Relaxed surfaces of Zr21S8 (I4/m)

Miller indices refer to the conventional cell with roughly a = 18.0 Å, c = 3.5 Å. A slab's termination, or an adsorbate's site, needn't be the most stable one. Unless it was free, the lattice is the bulk crystal's, which may come from another functional.

A (521) slab (40 S and 105 Zr atoms), relaxed in r2SCAN with the first 48 atoms held:
145
Lattice="13.7861 0 0 -4.7984 17.1183 0 0 0 26.7197" pbc="T T F"
S 0.973 2.227 11.222
Zr 9.606 1.844 11.253
Zr 3.256 3.542 11.324
Zr 3.975 12.636 11.305
S 11.643 0.088 11.393
Zr 9.608 10.284 11.418
Zr 2.087 17.11 11.388
S 4.481 1.138 11.59
Zr 6.079 7.841 11.631
Zr 9.305 6.895 11.711
Zr 6.581 10.899 11.749
Zr 4.794 15.625 11.663
S 6.556 13.564 11.923
Zr 11.044 4.384 12.365
S -3.053 12.322 12.806
Zr 12.783 1.873 13.018
Zr -3.078 14.988 12.98
Zr 2.223 0.926 13.098
S 3.821 7.63 13.139
Zr -1.291 10.261 13.066
S 10.445 8.68 13.336
Zr 1.417 8.776 13.341
Zr 7.682 15.602 13.311
Zr 5.046 5.226 13.405
Zr -0.471 13.25 13.425
S 7.329 6.541 13.508
Zr -1.303 6.924 13.477
Zr -0.063 16.249 13.543
Zr 2.196 11.829 13.619
Zr 8.235 4.036 13.685
S -0.398 4.419 13.654
Zr 2.604 14.828 13.737
Zr 5.514 2.184 13.82
S 10.272 2.28 13.825
Zr 1.885 5.733 13.756
Zr 8.237 12.476 13.851
S 3.11 3.33 14.023
Zr 8.222 0.699 14.095
Zr 7.934 9.087 14.144
Zr 4.708 10.033 14.063
Zr 5.21 13.091 14.181
S 5.185 15.756 14.355
Zr 9.673 6.576 14.797
S 9.363 14.514 15.239
Zr 0.35 0.061 15.413
Zr 0.852 3.118 15.531
Zr 11.412 4.065 15.45
Zr -2.662 12.453 15.499
Zr -0.007 0.092 7.688
S -0.233 8.113 7.909
Zr -0.427 10.67 8.195
S 6.377 3.187 8.268
Zr 1.207 5.991 8.387
Zr 0.163 13.813 8.397
S -0.536 4.183 8.473
Zr 4.154 4.505 8.487
S 2.372 0.089 8.633
S 10.127 2.085 8.615
Zr 2.248 8.955 8.646
Zr 10.37 11.159 8.61
Zr -3.037 14.638 8.588
Zr 1.621 2.641 8.737
Zr 2.563 11.928 8.721
Zr 7.798 1.057 8.783
Zr 4.954 7.471 8.771
S 8.177 15.013 8.809
Zr 3.522 14.885 8.945
Zr 6.107 16.67 8.947
Zr 4.6 1.422 9.026
Zr 11.033 8.131 9.042
Zr 5.352 10.404 8.964
S 1.188 16.171 9.068
Zr 7.385 5.572 9.241
Zr 7.991 8.593 9.296
Zr 6.188 13.44 9.336
Zr 10.759 4.578 9.433
S 7.923 11.271 9.49
Zr 12.493 2.058 9.767
S -1.697 10.117 10.402
Zr 0.072 8.059 10.615
Zr -1.692 12.754 10.554
Zr -1.107 15.861 10.558
Zr -4.421 16.789 10.584
S 5.192 5.483 10.692
S 11.794 6.498 10.921
Zr 2.806 6.581 10.871
Zr 0.86 11.054 10.947
Zr 9.001 13.394 10.854
Zr 6.43 3.051 10.989
S 8.705 4.362 11.077
Zr 0.03 4.761 11.063
Zr 1.44 14.068 11.067
Zr 3.543 9.621 11.185
S 2.448 9.808 15.543
Zr 11.121 0.715 15.729
S 9.076 10.859 15.727
Zr 3.667 7.42 15.803
Zr 0.056 10.969 15.764
S 5.965 8.698 15.897
Zr 11.108 9.084 15.895
Zr -1.902 15.494 15.918
Zr 3.383 1.361 15.97
Zr 6.904 6.205 16.106
S -1.767 6.591 16.09
Zr 0.643 14.026 16.124
S 8.928 4.464 16.25
Zr 0.504 7.909 16.172
Zr 1.262 17.052 16.21
Zr 4.131 4.387 16.286
Zr 6.899 14.688 16.306
S 1.752 5.486 16.469
Zr 6.861 2.911 16.554
Zr 3.229 12.232 16.62
Zr 3.793 15.339 16.551
Zr 6.59 11.185 16.674
S 8.632 0.848 16.756
Zr 8.298 8.773 17.241
Zr 9.971 6.374 17.739
S 7.991 16.808 17.673
Zr 9.675 14.607 17.83
Zr 12.734 2.372 17.877
Zr -0.433 5.395 17.927
Zr 9.681 2.82 18.122
Zr 2.347 9.572 18.119
S 0.919 11.897 18.102
Zr 1.591 0.532 18.16
Zr 9.723 11.371 18.166
Zr -1.448 13.159 18.214
S 7.655 13.014 18.285
Zr 2.002 3.495 18.382
Zr 5.34 8.329 18.361
Zr -0.883 9.898 18.364
Zr -0.396 16.121 18.447
Zr 4.698 1.988 18.524
S 4.624 10.87 18.466
Zr 5.548 16.891 18.533
S 10.559 8.891 18.572
Zr 5.069 13.565 18.597
Zr 2.814 6.498 18.66
S 7.471 6.812 18.729
Zr 5.733 4.968 18.781
Zr 2.031 14.208 18.779
S 0.579 7.799 18.891
Zr 7.385 0.275 18.966
S 7.16 2.834 19.263

A (231) slab (32 S and 84 Zr atoms), relaxed in r2SCAN:
116
Lattice="12.8396 0 0 1.2267 15.4581 0 0 0 27.4467" pbc="T T F"
S 7.19 12.443 7.647
S 11.89 7.503 8.118
Zr 9.401 1.41 8.192
Zr 9.097 14.226 8.291
S 10.544 3.879 8.491
Zr 6.286 1.333 8.81
Zr 5.743 14.207 8.822
Zr 5.429 11.115 8.945
Zr 7.808 3.884 9.024
Zr 9.716 6.465 9.13
Zr 10.735 9.62 9.076
S 10.649 12.264 9.07
Zr 1.121 8.488 9.37
S 2.85 10.561 9.437
Zr 13.163 11.477 9.404
Zr 12.597 5.378 9.456
Zr 12.221 2.148 9.669
Zr 12.099 14.468 9.675
Zr 4.354 3.494 9.771
Zr 2.479 1.016 9.886
S 1.632 3.547 9.94
Zr 5.789 6.115 9.864
Zr 7.634 8.667 9.97
Zr 2.925 13.215 9.957
Zr 8.209 11.771 10.057
S 7.775 14.496 10.447
Zr 2.561 5.941 10.6
S 1.521 15.415 10.676
Zr 4.207 8.7 10.784
Zr 8.468 0.845 10.974
Zr 10.047 3.537 11.066
S 12.287 9.46 11.074
S 6.159 10.439 11.304
S 10.952 6.025 11.38
Zr 4.914 0.737 11.578
Zr 6.693 3.33 11.681
Zr 8.165 5.942 11.737
Zr 11.045 11.737 11.744
Zr 5.745 13.09 11.711
Zr 10.033 8.489 11.999
Zr 1.709 10.484 12.002
S 11.062 14.374 12.101
Zr 13.579 13.417 12.181
Zr 12.791 4.124 12.349
Zr 13.142 7.327 12.281
Zr 2.969 2.973 12.491
S 3.295 12.589 12.47
Zr 11.491 0.966 12.598
Zr 4.854 5.493 12.625
Zr 6.422 8.125 12.811
Zr 3.206 15.243 12.83
Zr 8.62 13.821 12.91
Zr 8.174 10.745 12.964
S 6.987 1.01 13.248
S 2.135 5.481 13.172
Zr 3.092 7.966 13.524
S 0.826 2.035 13.647
Zr 4.672 10.658 13.562
S 12.75 11.424 13.8
Zr 8.904 2.801 13.885
Zr 10.484 5.493 13.922
S 6.589 12.449 14.199
S 11.441 7.979 14.275
Zr 5.401 2.714 14.483
Zr 6.182 15.097 14.537
Zr 7.154 5.334 14.636
Zr 11.596 13.674 14.616
Zr 8.721 7.966 14.822
Zr 2.085 12.493 14.849
S 10.281 0.87 14.977
Zr 10.607 10.487 14.956
Zr 0.785 9.335 15.097
Zr 13.274 6.133 15.166
Zr 12.837 0.043 15.265
S 3.74 14.544 15.346
Zr 11.867 2.975 15.445
Zr 3.543 4.97 15.448
Zr 7.831 0.369 15.736
Zr 2.531 1.722 15.702
Zr 5.41 7.517 15.709
Zr 6.883 10.129 15.766
Zr 8.661 12.723 15.869
S 7.417 3.02 16.143
S 2.624 7.434 16.066
S 1.289 4 16.373
Zr 3.528 9.923 16.381
Zr 5.108 12.614 16.473
Zr 9.368 4.759 16.663
Zr 11.014 7.518 16.846
S 13.282 13.503 16.77
S 7.027 14.422 17
Zr 5.366 1.688 17.39
Zr 10.651 0.245 17.49
Zr 5.941 4.793 17.476
S 11.944 9.912 17.507
Zr 7.786 7.344 17.583
Zr 11.097 12.443 17.56
Zr 9.221 9.965 17.676
Zr 1.354 11.311 17.778
Zr 2.704 14.449 17.772
Zr 0.413 1.982 18.043
S 10.726 2.898 18.009
Zr 0.979 8.081 17.99
Zr 12.455 4.971 18.077
Zr 3.86 6.995 18.317
S 2.927 1.196 18.377
Zr 2.841 3.839 18.37
Zr 5.768 9.575 18.423
Zr 8.147 2.345 18.501
Zr 7.29 12.127 18.637
Zr 9.06 14.71 18.624
S 3.031 9.58 18.956
Zr 5.705 14.691 19.156
S 1.686 5.957 19.328
Zr 4.175 12.05 19.255
S 6.386 1.016 19.8

A (110) slab (8 S and 21 Zr atoms), relaxed in r2SCAN with the first 11 atoms held:
29
Lattice="3.5497 0 0 1.7748 12.7164 0 0 0 26.966" pbc="T T F"
S 1.775 0.837 11.183
Zr 3.55 5.252 11.251
Zr 3.55 8.82 11.702
Zr 1.775 3.06 12.538
Zr 1.775 6.84 13.333
Zr 3.55 12.646 13.659
Zr 1.775 10.108 13.894
S 3.55 1.893 14.243
Zr 3.55 4.691 14.519
Zr 3.55 8.025 15.482
S 3.55 10.824 15.758
Zr 1.775 10.309 7.699
S 1.775 2.542 7.951
Zr 3.55 12.703 8.523
Zr 3.55 7.673 8.65
Zr 1.775 4.991 8.753
S 3.55 10.189 9.516
Zr 3.55 2.327 9.845
S 1.775 7.091 10.536
Zr 1.775 11.587 10.909
Zr 1.775 2.628 16.098
Zr 3.55 0.062 16.312
Zr 1.775 5.831 16.663
Zr 1.775 9.724 17.521
Zr 3.55 3.813 18.428
Zr 3.55 7.363 18.731
Zr 1.775 1.106 18.821
S 1.775 11.951 18.828
S 1.775 5.539 19.386

A (431) slab (40 S and 105 Zr atoms), relaxed in r2SCAN:
145
Lattice="12.8396 0 0 -1.7174 17.6949 0 0 0 27.0434" pbc="T T F"
S 9.199 15.529 7.614
S 11.333 11.011 7.69
Zr -0.21 3.539 7.796
S 5.676 17.219 7.918
Zr 9.631 12.947 8.037
Zr 11.942 0.208 8.231
Zr 9.965 4.653 8.336
Zr 6.793 14.886 8.301
Zr 6.786 4.022 8.391
S 1.672 5.431 8.415
Zr 7.731 6.912 8.408
S 10.452 7.302 8.42
Zr 5.497 1.193 8.458
Zr 8.961 1.769 8.543
Zr 5.228 8.758 8.473
Zr 9.213 9.731 8.453
Zr 6.759 11.572 8.502
Zr -1.196 15.268 8.534
Zr 4.403 5.93 8.625
Zr 2.121 8.039 8.582
Zr 3.233 11.019 8.626
Zr 2.935 3.146 8.751
S 4.734 13.246 8.985
Zr 0.056 12.506 9.145
Zr 3.773 15.835 9.08
S 1.303 14.921 9.191
Zr 0.912 17.558 9.242
S 0.818 1.818 9.328
Zr -0.677 9.219 9.419
Zr -0.516 6.007 9.906
S 10.322 0.391 10.252
S 10.751 13.411 10.295
S 7.066 2.075 10.355
Zr 9.077 15.482 10.362
Zr 11.458 2.747 10.539
Zr 6.177 17.168 10.584
Zr 7.239 9.258 10.757
Zr 2.713 13.433 10.849
Zr 4.959 3.561 10.894
Zr 6.231 6.432 10.899
Zr 9.551 7.191 10.873
S 9.983 9.81 10.948
Zr 8.567 12.117 10.889
Zr 8.474 4.272 10.951
Zr 2.521 5.527 11.042
S 1.128 7.882 10.997
Zr 4.967 11.207 11.019
Zr -1.687 17.672 11.02
Zr 3.861 8.357 11.065
Zr 1.594 10.513 11.07
Zr 6.163 14.085 11.071
Zr 4.991 0.53 11.47
Zr -0.278 14.951 11.478
Zr 2.012 2.294 11.721
S 4.102 15.66 11.656
S 0.305 4.367 11.809
S 0.839 17.358 11.868
Zr 11.652 11.653 12.008
Zr 11.811 8.482 12.519
S 9.812 2.808 12.681
S 10.307 15.786 12.728
Zr 10.326 0.178 12.885
S 6.527 4.474 12.87
Zr 7.376 1.923 13.065
Zr 10.957 5.204 13.054
Zr 5.78 8.93 13.446
Zr 9 9.626 13.433
Zr 6.701 11.825 13.382
Zr 12.349 2.445 13.522
Zr 4.457 6.016 13.457
Zr 7.949 6.698 13.503
Zr 2.038 7.955 13.541
S 9.473 12.258 13.482
Zr 8.103 14.63 13.503
Zr 2.192 15.886 13.541
S 0.668 10.326 13.562
Zr 1.141 12.958 13.61
Zr 4.361 13.654 13.597
Zr 5.684 16.568 13.586
Zr 3.44 10.759 13.661
Zr 4.482 2.967 13.978
Zr -0.816 17.381 13.989
S 5.331 0.415 14.173
Zr 1.532 4.711 14.159
S -0.166 6.799 14.315
S 2.046 2.082 14.363
Zr 11.17 14.102 14.525
Zr 11.328 10.931 15.035
S 11.553 0.523 15.234
S 9.301 5.227 15.176
Zr 9.847 2.595 15.323
S 6.039 6.924 15.387
Zr 6.867 4.359 15.574
Zr 10.419 7.634 15.565
Zr 11.828 4.912 16.024
Zr 3.978 8.5 15.973
Zr 5.174 11.377 16.024
Zr 8.547 12.072 15.973
Zr 6.28 14.228 15.979
S 9.012 14.702 16.046
Zr 7.62 17.057 16.001
Zr 3.384 0.618 16.092
Zr 6.9 1.328 16.149
S 0.158 12.775 16.095
Zr 3.91 16.152 16.144
Zr 7.428 9.152 16.194
Zr 1.574 10.467 16.154
Zr 0.59 15.393 16.17
Zr 2.902 13.326 16.287
Zr 0.401 2.143 16.505
Zr 3.964 5.416 16.46
S 4.792 2.815 16.688
Zr 1.063 7.102 16.681
S -0.611 9.173 16.749
S 1.536 4.499 16.791
Zr 10.657 16.577 17.137
Zr 10.818 13.365 17.625
S 11.04 3.071 17.716
Zr 9.228 5.027 17.802
S 8.838 7.664 17.853
Zr 10.085 10.078 17.898
Zr 6.368 6.75 17.963
S 5.407 9.338 18.059
Zr 8.923 1.743 18.292
Zr 6.908 11.565 18.417
Zr 5.738 16.654 18.418
Zr 2.897 3.12 18.501
Zr 11.337 7.317 18.509
Zr 3.382 11.013 18.542
Zr 8.02 14.546 18.462
Zr 6.361 3.696 18.586
Zr 0.928 12.854 18.591
Zr 4.913 13.827 18.57
S -0.311 15.282 18.624
Zr 2.41 15.672 18.635
S 8.469 17.153 18.629
Zr 1.893 0.236 18.708
Zr 5.072 0.868 18.653
Zr 3.348 7.698 18.743
Zr -0.084 4.682 18.812
Zr 0.51 9.637 19.007
S 4.464 5.365 19.125
Zr 12.068 1.35 19.247
S 0.942 7.056 19.429
S 11.648 11.574 19.354

A (501) slab (40 S and 105 Zr atoms), relaxed in r2SCAN:
145
Lattice="15.5067 0 0 5.0786 14.6515 0 0 0 27.2403" pbc="T T F"
S 13.589 1.401 7.67
Zr 9.101 7.895 7.725
S 2.545 3.404 7.753
Zr 15.984 10.666 7.877
S 9.83 2.618 7.994
Zr 11.494 9.665 8.075
Zr 15.521 3.149 8.178
Zr 12.248 3.512 8.294
Zr 17.703 13.682 8.321
S 4.528 6.663 8.462
Zr 6.313 8.707 8.519
Zr 17.46 5.794 8.644
Zr 14.364 6.028 8.581
S 16.088 8.076 8.57
Zr 13.369 11.938 8.584
Zr 5.09 14.607 8.604
Zr 9.409 0.039 8.658
Zr 6.282 0.053 8.727
Zr 7.373 2.93 8.722
Zr 18.562 8.85 8.855
Zr 8.417 10.831 9.032
Zr 2.77 1.172 9.146
Zr 9.681 5.03 9.169
S 10.805 12.187 9.167
S 7.195 13.199 9.295
Zr 4.421 4.023 9.427
S 17.898 11.3 9.412
Zr 5.068 11.559 9.356
Zr 11.648 7.111 9.529
Zr 6.902 5.925 9.749
Zr 13.979 9.195 9.956
Zr 13.506 1.548 10.443
S 16.122 1.933 10.354
S 16.45 14.639 10.372
Zr 8.936 8.177 10.508
S 7.888 1.152 10.562
Zr 10.304 2.343 10.672
Zr 15.654 12.158 10.672
Zr 4.198 7.182 11.017
Zr 11.246 10.349 10.987
Zr 9.193 13.295 11.046
Zr 5.336 1.561 11.127
Zr 15.476 4.387 11.074
Zr 12.396 4.575 11.096
S 2.576 5.06 11.068
S 13.948 6.712 11.102
Zr 12.429 13.216 11.142
Zr 18.579 13.191 11.123
Zr 16.592 7.392 11.169
Zr 6.254 9.451 11.508
Zr 5.992 14.214 11.55
Zr 7.625 3.663 11.692
S 8.68 10.688 11.674
Zr 18.433 10.152 11.805
S 15.773 9.793 11.889
S 5.13 11.734 11.989
Zr 2.478 2.521 12.06
Zr 9.664 5.805 12.153
Zr 4.86 4.514 12.576
Zr 12.001 7.805 12.613
S 14.19 0.508 12.813
S 14.442 13.254 12.803
Zr 6.901 6.712 12.897
Zr 11.54 0.152 13.004
S 10.87 14.325 13.025
Zr 13.61 10.723 13.126
Zr 8.237 0.921 13.202
Zr 9.187 8.84 13.501
Zr 13.433 2.916 13.584
S 16.03 3.609 13.609
S 11.936 5.259 13.632
Zr 2.109 5.734 13.567
Zr 10.373 11.707 13.617
Zr 7.165 11.812 13.624
Zr 16.522 11.76 13.62
Zr 3.273 0.028 13.739
Zr 10.351 3.134 13.673
Zr 14.533 5.953 13.656
Zr 4.222 7.947 14.038
Zr 19.435 12.796 14.115
Zr 16.426 8.716 14.237
S 6.668 9.195 14.216
Zr 5.558 2.156 14.343
S 13.776 8.36 14.428
S 18.603 10.265 14.437
Zr 0.458 1.063 14.627
Zr 7.599 4.354 14.664
Zr 2.795 3.063 15.088
Zr 9.981 6.347 15.181
S 12.408 11.785 15.252
Zr 14.611 13.368 15.436
S 17.272 13.727 15.352
Zr 4.835 5.205 15.549
S 8.858 12.832 15.567
Zr 11.546 9.305 15.69
Zr 11.284 14.069 15.733
Zr 11.375 1.476 16.072
S 14.018 2.156 16.138
Zr 15.571 4.293 16.144
Zr 7.124 7.308 16.113
Zr 5.109 10.304 16.098
Zr 14.466 10.328 16.118
Zr 8.262 1.686 16.223
S 9.883 3.808 16.173
Zr 12.491 4.482 16.166
Zr 8.346 10.225 16.195
Zr 6.292 13.171 16.253
Zr 17.663 6.525 16.568
Zr 17.391 11.361 16.568
Zr 3.524 0.691 16.732
S 4.572 7.716 16.678
Zr 14.461 7.32 16.797
S 11.844 6.935 16.886
S 16.595 8.881 16.868
Zr 19.066 14.325 17.284
Zr 5.558 2.943 17.491
Zr 0.811 1.757 17.711
Zr 8.038 4.845 17.813
S 15.147 12.22 17.828
S 10.343 10.32 17.945
Zr 12.47 11.96 17.885
Zr 2.779 3.838 18.071
Zr 9.69 7.696 18.094
S 6.733 11.333 18.073
Zr 9.121 12.689 18.208
Zr 9.404 0.018 18.385
Zr 5.086 5.938 18.519
Zr 6.178 8.815 18.513
Zr 10.506 3.074 18.596
Zr 18.557 8.829 18.582
Zr 12.448 8.913 18.637
Zr 6.147 0.161 18.721
S 11.878 0.792 18.67
Zr 13.602 2.84 18.659
Zr 4.169 11.582 18.656
S 7.932 2.205 18.779
Zr 15.718 5.356 18.947
Zr 15.342 9.838 18.92
Zr 12.445 5.719 19.062
S 2.63 6.25 19.247
Zr 6.044 13.855 19.166
Zr 17.061 12.854 19.364
Zr 3.358 0.973 19.516
S 9.914 5.464 19.488
S 14.377 7.467 19.571

A (310) slab (16 S and 42 Zr atoms), relaxed in r2SCAN with the first 20 atoms held:
58
Lattice="3.5497 0 0 1.7748 28.4347 0 0 0 26.0255" pbc="T T F"
Zr 1.775 2.528 11.796
Zr 1.775 9.194 11.827
Zr 1.775 13.49 11.866
S 3.55 15.537 12.148
S 3.55 7.176 12.182
S 3.55 20.849 12.543
S 3.55 24.633 12.557
Zr 3.55 18.229 12.839
Zr 3.55 27.227 12.775
Zr 3.55 4.55 13.187
Zr 1.775 22.756 13.229
Zr 3.55 1.137 13.817
Zr 3.55 11.366 13.775
Zr 1.775 6.895 14.229
Zr 1.775 15.892 14.165
S 1.775 9.489 14.447
S 1.775 13.272 14.461
S 1.775 26.946 14.822
S 1.775 18.584 14.856
Zr 3.55 20.631 15.138
Zr 1.775 15.841 7.521
Zr 1.775 5.826 7.882
Zr 1.775 12.579 8.295
Zr 1.775 22.696 8.402
Zr 3.55 18.118 8.528
S 3.55 24.64 8.698
S 3.55 20.764 8.798
Zr 3.55 27.233 8.996
S 1.775 1.566 9.148
S 1.775 9.896 9.155
Zr 3.55 3.579 9.324
Zr 3.55 7.942 9.502
Zr 3.55 14.624 9.537
Zr 3.55 11.356 10.461
Zr 1.775 25.254 10.612
Zr 3.55 0.318 10.696
Zr 1.775 16.862 10.661
Zr 1.775 20.095 10.679
Zr 3.55 22.71 10.682
Zr 1.775 5.693 10.864
Zr 1.775 3.018 15.229
Zr 3.55 24.854 15.167
Zr 3.55 28.409 16.147
Zr 3.55 8.79 16.245
Zr 3.55 5.323 16.289
Zr 3.55 14.045 16.28
Zr 3.55 17.311 16.264
Zr 1.775 11.416 16.474
Zr 1.775 22.719 16.706
Zr 1.775 19.477 17.416
Zr 1.775 26.18 17.374
Zr 3.55 2.095 17.567
S 3.55 24.313 17.831
S 1.775 4.065 17.871
Zr 1.775 6.871 18.037
S 1.775 9.386 18.062
S 1.775 13.436 18.097
Zr 1.775 15.927 18.266

A (100) slab (16 S and 42 Zr atoms), relaxed in r2SCAN with the first 30 atoms held:
58
Lattice="3.5497 0 0 0 17.9837 0 0 0 32.7975" pbc="T T F"
Zr 0 3.434 11.805
S 1.775 7.787 12.324
Zr 0 9.812 12.372
S 0 14.291 12.558
Zr 1.775 5.395 13.433
Zr 1.775 16.115 13.37
Zr 1.775 12.489 13.533
S 1.775 2.622 13.629
Zr 0 0.591 14.009
Zr 1.775 8.4 14.854
S 0 6.37 15.235
Zr 0 14.487 15.331
Zr 0 3.597 15.431
Zr 0 10.861 15.494
S 1.775 12.685 16.306
S 0 1.205 16.539
Zr 1.775 17.163 16.492
Zr 1.775 5.558 17.059
Zr 0 8.153 17.409
S 0 15.595 17.723
Zr 1.775 2.436 18.107
Zr 1.775 10.511 18.089
Zr 0 13.065 18.336
Zr 0 0 18.928
Zr 0 4.919 19.519
Zr 1.775 15.548 19.748
Zr 1.775 7.473 19.766
S 0 2.388 20.133
Zr 0 9.83 20.447
Zr 1.775 12.426 20.797
S 1.775 10.266 7.569
Zr 0 8.347 7.832
Zr 0 14.685 8.224
Zr 1.775 17.162 8.562
S 1.775 6.63 8.774
Zr 0 1.652 9.102
Zr 0 11.504 9.098
Zr 1.775 4.083 9.397
Zr 1.775 9.037 9.989
Zr 1.775 13.966 10.527
Zr 0 6.54 10.784
Zr 0 16.466 10.802
S 1.775 11.429 11.129
Zr 1.775 0.877 11.383
S 0 16.839 21.341
Zr 1.775 0.846 21.38
S 1.775 5.326 21.53
Zr 0 7.149 22.346
Zr 0 14.402 22.386
Zr 0 3.485 22.495
S 0 11.623 22.58
Zr 1.775 9.676 23.111
Zr 0 17.381 23.861
Zr 1.775 5.435 24.208
Zr 1.775 12.725 24.168
S 1.775 15.319 24.208
Zr 1.775 1.939 24.53
S 0 3.776 25.191

A (411) slab (32 S and 84 Zr atoms), relaxed in r2SCAN with the first 46 atoms held:
116
Lattice="13.7861 0 0 -3.4275 15.1232 0 0 0 25.4123" pbc="T T F"
S 11.442 0.173 10.688
Zr 2.809 0.556 10.719
S 3.796 12.044 10.68
Zr 2.571 14.459 10.804
S 0.772 2.311 10.862
Zr 5.53 2.405 10.883
Zr 2.822 3.916 10.851
S 1.06 5.992 10.926
Zr 1.035 8.594 11.526
Zr 6.309 5.374 11.648
Zr 12.047 2.584 11.725
Zr 3.641 6.808 11.685
Zr 8.821 3.531 11.798
Zr 0 0 11.966
Zr 12.35 5.975 11.981
Zr -1.991 9.148 11.951
Zr 1.537 11.593 12.134
Zr 6.717 8.315 12.247
Zr -1.688 12.54 12.207
Zr 4.05 9.749 12.284
Zr 9.323 6.529 12.406
S 9.298 9.132 13.006
Zr 4.829 12.718 13.049
Zr 7.788 0.664 13.128
Zr 7.536 11.208 13.081
S 9.587 12.812 13.069
Zr 7.549 14.567 13.213
S -1.084 14.951 13.244
S 6.563 3.079 13.252
S 10.071 1.945 13.441
S 2.425 13.816 13.433
Zr 1.438 2.328 13.472
Zr 4.627 1.108 13.557
S -0.599 4.084 13.616
Zr 4.159 4.178 13.636
Zr 1.451 5.688 13.604
S -0.311 7.764 13.679
Zr -0.336 10.367 14.279
Zr 4.938 7.146 14.401
Zr 2.27 8.581 14.438
Zr 10.676 4.356 14.478
Zr 7.45 5.303 14.551
Zr 12.415 1.772 14.719
Zr 10.979 7.748 14.734
Zr 10.424 10.92 14.704
Zr 0.166 13.365 14.887
Zr 7.675 9.092 7.637
S -1.546 9.251 7.608
S 12.183 5.559 7.662
Zr 10.373 7.516 7.747
S 1.663 11.545 7.694
S 5.726 14.539 7.733
S 5.318 10.381 7.901
Zr 10.206 10.839 7.879
Zr 7.125 12.333 7.915
S 9.462 13.394 7.889
S 2.2 0.394 8.048
Zr 6.916 0.688 8.128
S 2.48 4.294 8.189
Zr 3.928 12.7 8.185
Zr 0.937 13.985 8.151
Zr 4.02 2.176 8.316
Zr 2.428 6.803 8.849
Zr 7.719 3.572 8.869
Zr 4.995 5.027 8.968
Zr 13.514 0.603 9.113
Zr 10.109 1.666 9.092
Zr -0.603 7.403 9.246
Zr -2.045 13.314 9.171
Zr -0.038 4.256 9.275
Zr 2.871 9.928 9.332
Zr -0.343 10.855 9.279
Zr 5.277 7.992 9.432
Zr 8.032 6.525 9.499
Zr 10.641 4.696 9.554
S 10.652 7.31 10.284
Zr 8.935 9.395 10.345
Zr 6.185 10.917 10.32
S 10.959 11.037 10.348
Zr 5.747 14.018 10.4
S 7.908 1.337 10.487
Zr 8.923 12.807 10.498
S 0.282 13.186 10.514
Zr 5.386 10.057 15.024
Zr -3.072 14.33 14.958
Zr 2.73 11.54 15.061
Zr 7.93 8.358 15.175
S 7.933 10.923 15.717
Zr 6.406 2.415 15.771
Zr 6.194 12.894 15.801
Zr 3.404 14.456 15.834
S 8.188 14.588 15.819
Zr 9.547 1.154 15.914
S 0.953 1.629 15.949
Zr 3.247 2.824 16.102
S 5.129 4.86 16.056
Zr 0.121 4.153 16.16
Zr 0.049 7.473 16.249
S 4.571 0.547 16.404
S 8.661 3.62 16.371
Zr 2.754 6.072 16.381
S -1.692 9.613 16.429
S 11.875 5.822 16.539
Zr 9.317 6.137 16.769
Zr -1.701 12.248 17.047
Zr 6.014 7.242 17.131
Zr 0.904 10.411 17.098
Zr 3.639 9.084 17.241
Zr 11.132 3.405 17.278
Zr 9.629 9.609 17.332
Zr 9.091 12.617 17.328
Zr 2.182 0.011 17.469
Zr 12.749 1.042 17.547
Zr 4.004 12.031 17.708
Zr 1.217 13.265 17.708
Zr 6.572 10.278 17.834
